Relaxed structures from a DFT study of interstitial H at the Si core of the Lomer edge dislocation in SiC (F-43m)

They can include metastable forms and reference structures, such as a clean host or a free molecule. Learned potentials proposed many of the starting structures, and made any amorphous part.

The defect in the dipole's cell (C280HSi280, net moment 1 μB), relaxed in r2SCAN:
561
Lattice="15.3561 -15.482 -1.5404 15.3562 15.482 1.5401 0 0 12.3218" pbc="T T T"
Si 15.303 -13.821 0
C 13.908 -12.651 0
C 16.955 -12.723 0
Si 15.739 -9.394 -0.001
Si 18.813 -9.435 -0.004
Si 12.731 -9.317 0
Si 9.725 -9.205 0
C 14.27 -8.263 -0.001
C 17.304 -8.301 -0.002
C 20.416 -8.342 -0.007
C 8.185 -8.19 0
C 11.265 -8.204 0
Si 6.649 -5.153 0.001
Si 9.724 -5.157 0
Si 12.737 -5.074 -0.002
Si 15.738 -4.995 -0.003
Si 18.822 -4.95 -0.002
Si 21.967 -4.883 -0.001
Si 25.119 -4.885 0
C 8.186 -4.167 0.002
C 11.199 -4.061 -0.002
C 5.18 -4.047 0.003
C 14.175 -3.919 -0.006
C 17.22 -3.865 -0.002
C 20.343 -3.794 -0.001
C 26.745 -3.795 0
C 23.544 -3.697 0
Si 7.04 -1.027 0.002
Si 9.342 -1.037 0.001
Si 4.171 -0.673 0
Si 12.213 -0.688 -0.002
Si 1.118 -0.583 0
Si 15.262 -0.591 0
Si 18.362 -0.52 0
Si 28.727 -0.517 0
Si 21.554 -0.367 0
Si 25.534 -0.366 0
C 15.053 -14.908 1.54
Si 14.061 -11.563 1.54
Si 17.098 -11.629 1.54
C 15.647 -10.485 1.539
C 18.728 -10.547 1.537
C 12.668 -10.371 1.54
Si 8.185 -7.178 1.54
Si 11.269 -7.183 1.54
Si 14.284 -7.195 1.539
Si 17.32 -7.192 1.539
Si 20.426 -7.198 1.537
Si 23.538 -7.212 1.54
C 6.64 -6.169 1.541
C 9.732 -6.171 1.54
C 12.776 -6.118 1.539
C 15.787 -6.084 1.539
C 18.863 -6.074 1.539
C 21.985 -6.038 1.54
Si 8.189 -3.164 1.543
Si 5.255 -3.002 1.544
Si 11.134 -3.021 1.538
Si 14.064 -2.841 1.532
Si 17.108 -2.765 1.538
Si 20.262 -2.67 1.539
Si 26.828 -2.67 1.54
Si 23.544 -2.541 1.54
C 9.613 -2.048 1.54
C 3.924 -1.754 1.54
C 12.479 -1.789 1.524
C 15.482 -1.682 1.538
C 18.57 -1.617 1.539
C 28.523 -1.614 1.54
C 21.776 -1.483 1.54
C 25.314 -1.483 1.54
Si 6.214 1.441 1.544
Si 10.177 1.419 1.546
Si 3.031 1.598 1.541
Si 13.351 1.583 1.542
Si 16.43 1.656 1.541
Si 19.444 1.756 1.54
Si 27.643 1.758 1.54
Si 22.255 2.085 1.54
Si 24.831 2.085 1.54
C 11.609 2.649 1.544
C 4.759 2.661 1.541
C 14.774 2.753 1.541
C 17.821 2.829 1.54
C 20.703 3.049 1.54
C 26.383 3.049 1.54
C 23.543 3.322 1.54
Si 9.743 5.93 1.545
Si 6.596 5.963 1.532
Si 12.904 6.036 1.541
Si 15.987 6.086 1.54
Si 18.995 6.166 1.54
Si 22.001 6.278 1.54
C 8.18 7.105 1.541
C 11.293 7.117 1.543
C 14.418 7.175 1.54
C 17.456 7.221 1.54
C 20.461 7.28 1.54
Si 18.998 10.418 1.541
Si 12.907 10.529 1.54
Si 15.998 10.493 1.54
C 14.512 11.619 1.54
C 17.564 11.578 1.54
C 6.778 -2.028 1.55
C 8.16 2.409 1.558
C 10.601 0.3 3.034
Si 15.29 -13.819 3.08
C 13.897 -12.651 3.081
C 16.924 -12.721 3.08
Si 15.736 -9.394 3.08
Si 18.808 -9.434 3.08
Si 12.73 -9.316 3.08
Si 9.725 -9.204 3.081
C 14.269 -8.261 3.08
C 17.301 -8.299 3.08
C 20.412 -8.342 3.08
C 8.185 -8.19 3.081
C 11.265 -8.203 3.08
Si 6.65 -5.154 3.081
Si 9.726 -5.157 3.081
Si 12.739 -5.073 3.08
Si 15.738 -4.994 3.079
Si 18.823 -4.95 3.08
Si 21.966 -4.883 3.08
Si 25.119 -4.885 3.08
C 8.189 -4.168 3.082
C 11.202 -4.059 3.079
C 5.181 -4.048 3.082
C 14.176 -3.916 3.078
C 17.222 -3.865 3.079
C 20.343 -3.794 3.08
C 26.745 -3.795 3.08
C 23.544 -3.697 3.08
Si 7.043 -1.005 3.09
Si 9.363 -1.04 3.081
Si 4.162 -0.673 3.08
Si 12.27 -0.725 3.058
Si 1.112 -0.583 3.08
Si 15.283 -0.597 3.078
Si 18.371 -0.521 3.08
Si 28.724 -0.518 3.08
Si 21.556 -0.367 3.08
Si 25.534 -0.366 3.08
C 5.865 0.389 3.086
C 2.777 0.516 3.081
C 13.627 0.493 3.076
C 16.691 0.567 3.079
C 19.773 0.67 3.08
C 27.319 0.671 3.08
C 22.727 1.068 3.08
C 24.362 1.068 3.08
Si 8.082 3.62 3.062
Si 4.858 3.775 3.077
Si 11.481 3.751 3.081
Si 14.621 3.846 3.08
Si 17.665 3.917 3.081
Si 20.611 4.101 3.08
Si 26.472 4.102 3.08
Si 23.542 4.288 3.08
C 6.541 4.822 3.066
C 9.754 4.755 3.094
C 12.975 4.919 3.08
C 16.073 4.994 3.08
C 19.057 5.111 3.08
C 22.013 5.272 3.08
C 25.07 5.272 3.08
Si 11.291 8.27 3.081
Si 14.405 8.287 3.081
Si 17.445 8.29 3.081
Si 20.459 8.301 3.081
C 9.739 9.44 3.081
C 12.86 9.401 3.081
C 15.942 9.4 3.081
C 18.955 9.37 3.081
Si 14.63 12.721 3.08
Si 17.687 12.662 3.08
C 16.26 13.811 3.08
C 15.053 -14.908 4.621
Si 14.061 -11.563 4.621
Si 17.098 -11.628 4.621
C 15.647 -10.484 4.622
C 18.728 -10.547 4.624
C 12.668 -10.371 4.621
Si 8.186 -7.178 4.621
Si 11.27 -7.183 4.621
Si 14.284 -7.195 4.621
Si 17.32 -7.191 4.622
Si 20.426 -7.198 4.623
Si 23.538 -7.211 4.621
C 6.64 -6.17 4.621
C 9.733 -6.171 4.621
C 12.777 -6.117 4.621
C 15.788 -6.084 4.621
C 18.863 -6.073 4.622
C 21.986 -6.038 4.621
Si 8.192 -3.165 4.621
Si 5.255 -3.002 4.621
Si 11.139 -3.021 4.621
Si 14.064 -2.839 4.621
Si 17.111 -2.767 4.621
Si 20.264 -2.67 4.621
Si 26.828 -2.67 4.621
Si 23.545 -2.541 4.621
C 6.781 -2.029 4.621
C 9.618 -2.048 4.621
C 3.924 -1.754 4.621
C 12.478 -1.78 4.621
C 15.487 -1.683 4.621
C 18.573 -1.617 4.621
C 28.522 -1.614 4.621
C 21.778 -1.483 4.621
C 25.314 -1.483 4.621
Si 10.606 1.227 4.621
Si 6.083 1.486 4.621
Si 2.994 1.607 4.621
Si 13.418 1.573 4.621
Si 16.453 1.653 4.621
H 8.558 1.784 4.62
Si 19.452 1.756 4.621
Si 27.638 1.758 4.621
Si 22.257 2.085 4.621
Si 24.83 2.085 4.621
C 7.747 2.558 4.62
C 4.661 2.675 4.621
C 11.742 2.657 4.62
C 14.816 2.752 4.621
C 17.837 2.829 4.621
C 20.708 3.05 4.621
C 26.38 3.05 4.621
C 23.543 3.323 4.621
Si 9.74 5.933 4.621
Si 6.592 5.965 4.621
Si 12.902 6.036 4.621
Si 15.987 6.086 4.621
Si 18.995 6.165 4.621
Si 22.002 6.278 4.621
C 8.176 7.107 4.621
C 11.292 7.118 4.621
C 14.417 7.175 4.621
C 17.456 7.22 4.621
C 20.461 7.279 4.621
Si 18.998 10.418 4.621
Si 12.907 10.529 4.621
Si 15.998 10.493 4.621
C 14.512 11.619 4.621
C 17.565 11.578 4.621
C 9.754 4.755 6.147
Si 15.303 -13.821 6.161
C 13.908 -12.651 6.161
C 16.955 -12.723 6.161
Si 15.739 -9.394 6.162
Si 18.813 -9.435 6.165
Si 12.732 -9.317 6.161
Si 9.726 -9.204 6.161
C 14.27 -8.262 6.162
C 17.304 -8.3 6.163
C 20.416 -8.341 6.167
C 8.186 -8.19 6.161
C 11.266 -8.204 6.161
Si 6.65 -5.154 6.16
Si 9.726 -5.157 6.161
Si 12.739 -5.073 6.162
Si 15.739 -4.994 6.163
Si 18.823 -4.95 6.163
Si 21.967 -4.883 6.162
Si 25.119 -4.885 6.161
C 8.189 -4.168 6.16
C 11.202 -4.059 6.162
C 5.181 -4.048 6.16
C 14.176 -3.916 6.163
C 17.223 -3.865 6.162
C 20.344 -3.794 6.162
C 26.745 -3.795 6.161
C 23.544 -3.697 6.161
Si 7.043 -1.005 6.152
Si 9.363 -1.04 6.16
Si 4.162 -0.673 6.162
Si 12.27 -0.725 6.183
Si 1.112 -0.583 6.162
Si 15.283 -0.597 6.163
Si 18.371 -0.521 6.162
Si 28.724 -0.517 6.161
Si 21.557 -0.367 6.161
Si 25.534 -0.366 6.161
C 10.601 0.3 6.208
C 5.865 0.389 6.155
C 2.777 0.516 6.16
C 13.627 0.493 6.165
C 16.691 0.568 6.162
C 19.773 0.67 6.161
C 27.319 0.671 6.161
C 22.727 1.068 6.161
C 24.362 1.068 6.161
Si 8.082 3.62 6.18
Si 4.858 3.775 6.164
Si 11.48 3.751 6.16
Si 14.621 3.846 6.161
Si 17.665 3.917 6.16
Si 20.611 4.101 6.161
Si 26.472 4.102 6.161
Si 23.542 4.288 6.161
C 6.541 4.822 6.176
C 12.975 4.919 6.162
C 16.073 4.994 6.161
C 19.057 5.111 6.161
C 22.013 5.272 6.161
C 25.07 5.272 6.161
Si 11.291 8.271 6.16
Si 14.405 8.287 6.161
Si 17.445 8.289 6.161
Si 20.459 8.3 6.161
C 9.74 9.44 6.161
C 12.86 9.401 6.161
C 15.942 9.4 6.161
C 18.954 9.37 6.161
Si 14.629 12.721 6.161
Si 17.686 12.663 6.161
C 16.259 13.811 6.161
C 15.06 -14.907 7.701
Si 14.067 -11.563 7.701
Si 17.114 -11.63 7.701
C 18.751 -10.558 7.701
C 15.657 -10.488 7.701
C 12.672 -10.372 7.701
Si 8.186 -7.178 7.701
Si 11.27 -7.183 7.702
Si 14.285 -7.195 7.702
Si 17.322 -7.192 7.703
Si 20.428 -7.2 7.705
Si 23.541 -7.213 7.701
C 6.64 -6.169 7.701
C 9.732 -6.171 7.701
C 12.777 -6.118 7.702
C 15.788 -6.085 7.703
C 18.865 -6.073 7.704
C 21.988 -6.039 7.702
Si 8.189 -3.164 7.699
Si 5.255 -3.002 7.698
Si 11.134 -3.021 7.704
Si 14.064 -2.841 7.71
Si 17.108 -2.765 7.703
Si 20.263 -2.67 7.702
Si 26.828 -2.67 7.701
Si 23.545 -2.54 7.701
C 6.778 -2.028 7.691
C 9.613 -2.048 7.702
C 3.924 -1.754 7.701
C 12.479 -1.788 7.717
C 15.482 -1.681 7.704
C 18.57 -1.617 7.702
C 28.523 -1.614 7.701
C 21.777 -1.483 7.701
C 25.314 -1.483 7.701
Si 6.214 1.441 7.698
Si 10.177 1.419 7.695
Si 3.031 1.598 7.701
Si 13.351 1.583 7.7
Si 16.43 1.656 7.7
Si 19.444 1.756 7.701
Si 27.643 1.758 7.701
Si 22.255 2.085 7.701
Si 24.831 2.085 7.701
C 8.16 2.409 7.684
C 11.609 2.649 7.697
C 4.759 2.661 7.7
C 14.774 2.753 7.701
C 17.821 2.829 7.701
C 20.703 3.049 7.701
C 26.383 3.049 7.701
C 23.543 3.322 7.701
Si 9.743 5.93 7.696
Si 6.596 5.963 7.71
Si 12.904 6.036 7.701
Si 15.986 6.086 7.702
Si 18.995 6.165 7.701
Si 22.002 6.278 7.701
C 8.18 7.105 7.7
C 11.293 7.117 7.698
C 14.417 7.175 7.701
C 17.456 7.22 7.702
C 20.461 7.279 7.701
Si 18.998 10.418 7.701
Si 12.907 10.529 7.701
Si 15.998 10.493 7.701
C 14.512 11.619 7.701
C 17.565 11.578 7.701
Si 15.307 -13.82 9.241
C 13.911 -12.652 9.241
C 16.961 -12.724 9.241
Si 15.743 -9.396 9.241
Si 18.822 -9.441 9.241
Si 12.733 -9.317 9.241
Si 9.726 -9.205 9.241
C 20.428 -8.353 9.241
C 14.273 -8.264 9.241
C 17.31 -8.305 9.241
C 8.185 -8.191 9.241
C 11.267 -8.205 9.241
Si 6.649 -5.153 9.241
Si 9.724 -5.157 9.241
Si 12.737 -5.074 9.243
Si 15.738 -4.995 9.244
Si 18.822 -4.948 9.242
Si 21.968 -4.883 9.242
Si 25.12 -4.885 9.241
C 8.187 -4.167 9.24
C 11.199 -4.06 9.243
C 5.18 -4.047 9.239
C 14.175 -3.918 9.247
C 17.22 -3.864 9.243
C 20.343 -3.794 9.242
C 26.745 -3.795 9.241
C 23.545 -3.697 9.241
Si 7.04 -1.027 9.24
Si 9.342 -1.037 9.241
Si 4.171 -0.673 9.241
Si 12.213 -0.688 9.243
Si 1.118 -0.583 9.242
Si 15.262 -0.59 9.241
Si 18.362 -0.52 9.241
Si 28.727 -0.517 9.241
Si 21.554 -0.367 9.241
Si 25.535 -0.366 9.241
C 5.89 0.383 9.24
C 10.49 0.372 9.242
C 2.79 0.516 9.242
C 13.587 0.507 9.242
C 16.673 0.572 9.242
C 19.766 0.671 9.242
C 27.322 0.672 9.241
C 22.725 1.068 9.241
C 24.361 1.068 9.241
Si 8.181 3.572 9.237
Si 4.896 3.764 9.242
Si 11.471 3.757 9.241
Si 14.613 3.847 9.241
Si 17.661 3.918 9.241
Si 20.61 4.101 9.241
Si 26.475 4.101 9.241
Si 23.542 4.288 9.241
C 6.587 4.784 9.24
C 9.776 4.773 9.239
C 12.973 4.917 9.241
C 16.069 4.992 9.242
C 19.055 5.11 9.241
C 22.013 5.271 9.241
C 25.071 5.271 9.241
Si 11.292 8.27 9.24
Si 14.406 8.287 9.242
Si 17.445 8.29 9.241
Si 20.459 8.301 9.241
C 9.741 9.44 9.241
C 12.861 9.401 9.241
C 15.942 9.4 9.241
C 18.955 9.37 9.241
Si 14.63 12.721 9.242
Si 17.687 12.662 9.242
C 16.26 13.811 9.242
C 15.06 -14.907 10.781
Si 14.067 -11.563 10.782
Si 17.114 -11.63 10.781
C 18.751 -10.558 10.781
C 15.657 -10.488 10.781
C 12.672 -10.372 10.781
Si 8.185 -7.178 10.781
Si 11.269 -7.184 10.781
Si 14.285 -7.196 10.781
Si 17.323 -7.193 10.78
Si 20.429 -7.2 10.778
Si 23.542 -7.213 10.781
C 6.64 -6.168 10.782
C 9.731 -6.171 10.781
C 12.776 -6.12 10.781
C 15.79 -6.088 10.781
C 18.865 -6.074 10.779
C 21.988 -6.039 10.781
Si 8.187 -3.166 10.782
Si 5.252 -3.007 10.782
Si 11.127 -3.018 10.782
Si 14.05 -2.83 10.782
Si 17.102 -2.763 10.781
Si 20.26 -2.669 10.781
Si 26.828 -2.67 10.782
Si 23.544 -2.541 10.782
C 6.772 -2.037 10.782
C 9.608 -2.046 10.782
C 3.926 -1.754 10.782
C 12.454 -1.766 10.782
C 15.472 -1.676 10.782
C 18.565 -1.615 10.782
C 28.524 -1.614 10.781
C 21.775 -1.482 10.782
C 25.314 -1.483 10.782
Si 6.226 1.439 10.782
Si 10.149 1.43 10.782
Si 3.039 1.599 10.782
Si 13.335 1.591 10.782
Si 16.424 1.658 10.782
Si 19.442 1.757 10.782
Si 27.645 1.758 10.781
Si 22.254 2.085 10.782
Si 24.831 2.085 10.782
C 8.179 2.407 10.782
C 4.77 2.658 10.782
C 11.601 2.651 10.782
C 14.767 2.753 10.782
C 17.818 2.829 10.782
C 20.701 3.049 10.782
C 26.384 3.049 10.781
C 23.542 3.322 10.782
Si 6.616 5.943 10.782
Si 9.75 5.937 10.782
Si 12.904 6.035 10.782
Si 15.986 6.085 10.782
Si 18.995 6.165 10.782
Si 22.001 6.277 10.781
C 8.185 7.104 10.782
C 11.297 7.121 10.782
C 14.417 7.175 10.782
C 17.456 7.22 10.782
C 20.461 7.279 10.782
Si 18.998 10.418 10.78
Si 12.907 10.528 10.782
Si 15.998 10.493 10.782
C 14.512 11.619 10.782
C 17.565 11.578 10.782
C 5.89 0.383 12.323
C 10.49 0.372 12.321
C 2.79 0.516 12.322
C 13.587 0.507 12.322
C 16.673 0.572 12.321
C 19.766 0.671 12.322
C 27.322 0.672 12.322
C 22.725 1.068 12.322
C 24.361 1.068 12.322
Si 8.181 3.572 12.326
Si 4.896 3.764 12.321
Si 11.471 3.757 12.322
Si 14.613 3.847 12.322
Si 17.661 3.918 12.322
Si 20.61 4.101 12.322
Si 26.475 4.101 12.322
Si 23.542 4.288 12.322
C 6.587 4.784 12.323
C 9.776 4.773 12.324
C 12.973 4.917 12.323
C 16.07 4.992 12.322
C 19.055 5.11 12.322
C 22.013 5.272 12.322
C 25.071 5.272 12.322
Si 11.292 8.27 12.323
Si 14.406 8.287 12.322
Si 17.446 8.29 12.322
Si 20.459 8.301 12.322
C 9.741 9.44 12.322
C 12.861 9.401 12.323
C 15.942 9.4 12.322
C 18.955 9.371 12.322
Si 14.63 12.721 12.322
Si 17.687 12.663 12.322
C 16.261 13.811 12.322
